Relaxed structures: La2PtAs2

Films of La2PtAs2 with (10-10) faces were cut to different thicknesses. Each has the bulk's composition, and bare surfaces. Indices refer to the conventional cell of the ordered crystal (P63/mmc). The in-plane lattice was held at the bulk's, and all atoms relaxed.

The (10-10) surface of La2PtAs2 (P63/mmc), 3.8 Å film, relaxed in r2SCAN:
10
Lattice="4.3761 0 0 0 15.3439 0 0 0 15.5039" pbc="T T F"
As 0 3.836 6.832
La 0 9.397 6.768
La 0 13.619 6.768
Pt 2.188 11.508 7.572
As 2.188 0 7.752
As 2.188 7.672 7.752
Pt 2.188 3.836 7.932
La 0 1.725 8.736
La 0 5.947 8.736
As 0 11.508 8.672

The (10-10) surface of La2PtAs2 (P63/mmc), 3.8 Å film, relaxed in PBEsol:
10
Lattice="4.3363 0 0 0 15.089 0 0 0 15.5039" pbc="T T F"
La 0 9.241 6.737
La 0 13.392 6.737
As 0 3.772 6.838
Pt 2.168 11.317 7.537
As 2.168 0 7.752
As 2.168 7.544 7.752
Pt 2.168 3.772 7.967
As 0 11.317 8.666
La 0 1.697 8.767
La 0 5.848 8.767

The (10-10) surface of La2PtAs2 (P63/mmc), 7.5 Å film, relaxed in r2SCAN:
20
Lattice="4.3761 0 0 0 15.3439 0 0 0 19.2598" pbc="T T F"
As 0 3.836 6.562
La 0 9.583 6.807
La 0 13.433 6.807
Pt 2.188 3.836 7.558
Pt 2.188 11.508 7.587
As 2.188 7.831 7.803
As 2.188 15.184 7.803
La 0 1.732 8.817
La 0 5.94 8.817
As 0 11.508 9.181
As 2.188 3.836 10.079
La 2.188 9.404 10.443
La 2.188 13.612 10.443
As 0 0.159 11.457
As 0 7.513 11.457
Pt 0 3.836 11.673
Pt 0 11.508 11.702
La 2.188 1.911 12.453
La 2.188 5.761 12.453
As 2.188 11.508 12.698

The (10-10) surface of La2PtAs2 (P63/mmc), 7.5 Å film, relaxed in PBEsol:
20
Lattice="4.3363 0 0 0 15.089 0 0 0 19.2598" pbc="T T F"
As 0 3.772 6.57
La 0 9.413 6.834
La 0 13.221 6.834
Pt 2.168 3.772 7.562
Pt 2.168 11.317 7.656
As 2.168 7.691 7.822
As 2.168 14.942 7.822
La 0 1.723 8.847
La 0 5.821 8.847
As 0 11.317 9.178
As 2.168 3.772 10.082
La 2.168 9.268 10.413
La 2.168 13.366 10.413
As 0 0.147 11.438
As 0 7.398 11.438
Pt 0 3.772 11.604
Pt 0 11.317 11.698
La 2.168 1.868 12.426
La 2.168 5.676 12.426
As 2.168 11.317 12.69

The (10-10) surface of La2PtAs2 (P63/mmc), 11.3 Å film, relaxed in r2SCAN:
30
Lattice="4.3761 0 0 0 15.3439 0 0 0 23.0156" pbc="T T F"
As 0 3.836 6.596
La 0 9.578 6.724
La 0 13.438 6.724
Pt 2.188 11.508 7.422
Pt 2.188 3.836 7.617
As 2.188 7.839 7.798
As 2.188 15.177 7.798
La 0 1.72 8.856
La 0 5.952 8.856
As 0 11.508 9.09
As 2.188 3.836 10.126
La 2.188 9.482 10.343
La 2.188 13.533 10.343
Pt 0 3.836 11.41
As 0 0 11.508
As 0 7.672 11.508
Pt 0 11.508 11.606
La 2.188 1.81 12.672
La 2.188 5.862 12.672
As 2.188 11.508 12.89
As 0 3.836 13.925
La 0 9.391 14.159
La 0 13.624 14.159
As 2.188 0.167 15.218
As 2.188 7.505 15.218
Pt 2.188 11.508 15.398
Pt 2.188 3.836 15.593
La 0 1.906 16.292
La 0 5.766 16.292
As 0 11.508 16.42

The (10-10) surface of La2PtAs2 (P63/mmc), 11.3 Å film, relaxed in PBEsol:
30
Lattice="4.3363 0 0 0 15.089 0 0 0 23.0156" pbc="T T F"
As 0 3.772 6.618
La 0 9.407 6.767
La 0 13.227 6.767
Pt 2.168 11.317 7.518
Pt 2.168 3.772 7.642
As 2.168 7.698 7.834
As 2.168 14.936 7.834
La 0 1.7 8.908
La 0 5.845 8.908
As 0 11.317 9.1
As 2.168 3.772 10.141
La 2.168 9.327 10.348
La 2.168 13.306 10.348
Pt 0 3.772 11.413
As 0 0 11.508
As 0 7.544 11.508
Pt 0 11.317 11.603
La 2.168 1.783 12.667
La 2.168 5.762 12.667
As 2.168 11.317 12.875
As 0 3.772 13.916
La 0 9.244 14.108
La 0 13.389 14.108
As 2.168 0.153 15.182
As 2.168 7.391 15.182
Pt 2.168 11.317 15.374
Pt 2.168 3.772 15.498
La 0 1.862 16.248
La 0 5.682 16.248
As 0 11.317 16.398

The (10-10) surface of La2PtAs2 (P63/mmc), 15.0 Å film, relaxed in r2SCAN:
40
Lattice="4.3761 0 0 0 15.3439 0 0 0 26.7715" pbc="T T F"
As 0 3.836 6.603
La 0 9.576 6.68
La 0 13.44 6.68
Pt 2.188 11.508 7.361
Pt 2.188 3.836 7.625
As 2.188 7.834 7.775
As 2.188 15.182 7.775
La 0 1.723 8.858
La 0 5.949 8.858
As 0 11.508 9.03
As 2.188 3.836 10.141
La 2.188 9.49 10.293
La 2.188 13.526 10.293
Pt 0 3.836 11.43
As 0 7.688 11.511
As 0 15.328 11.511
Pt 0 11.508 11.558
La 2.188 1.798 12.695
La 2.188 5.874 12.695
As 2.188 11.508 12.837
As 0 3.836 13.934
La 0 9.47 14.077
La 0 13.546 14.077
Pt 2.188 3.836 15.214
As 2.188 0.016 15.261
As 2.188 7.656 15.261
Pt 2.188 11.508 15.342
La 0 1.818 16.479
La 0 5.854 16.479
As 0 11.508 16.631
As 2.188 3.836 17.741
La 2.188 9.395 17.913
La 2.188 13.621 17.913
As 0 0.162 18.996
As 0 7.51 18.996
Pt 0 11.508 19.146
Pt 0 3.836 19.411
La 2.188 1.904 20.092
La 2.188 5.768 20.092
As 2.188 11.508 20.169

The (10-10) surface of La2PtAs2 (P63/mmc), 15.0 Å film, relaxed in PBEsol:
40
Lattice="4.3363 0 0 0 15.089 0 0 0 26.7715" pbc="T T F"
As 0 3.772 6.64
La 0 9.404 6.743
La 0 13.229 6.743
Pt 2.168 11.317 7.477
Pt 2.168 3.772 7.665
As 2.168 7.691 7.829
As 2.168 14.943 7.829
La 0 1.7 8.929
La 0 5.844 8.929
As 0 11.317 9.058
As 2.168 3.772 10.168
La 2.168 9.335 10.318
La 2.168 13.298 10.318
Pt 0 3.772 11.445
As 0 7.561 11.527
As 0 15.072 11.527
Pt 0 11.317 11.567
La 2.168 1.765 12.708
La 2.168 5.779 12.708
As 2.168 11.317 12.837
As 0 3.772 13.934
La 0 9.31 14.063
La 0 13.324 14.063
As 2.168 0.017 15.244
Pt 2.168 3.772 15.205
As 2.168 7.528 15.244
Pt 2.168 11.317 15.326
La 0 1.791 16.453
La 0 5.754 16.453
As 0 11.317 16.603
As 2.168 3.772 17.713
La 2.168 9.245 17.842
La 2.168 13.389 17.842
As 0 0.146 18.943
As 0 7.398 18.943
Pt 0 11.317 19.107
Pt 0 3.772 19.295
La 2.168 1.86 20.029
La 2.168 5.685 20.029
As 2.168 11.317 20.131
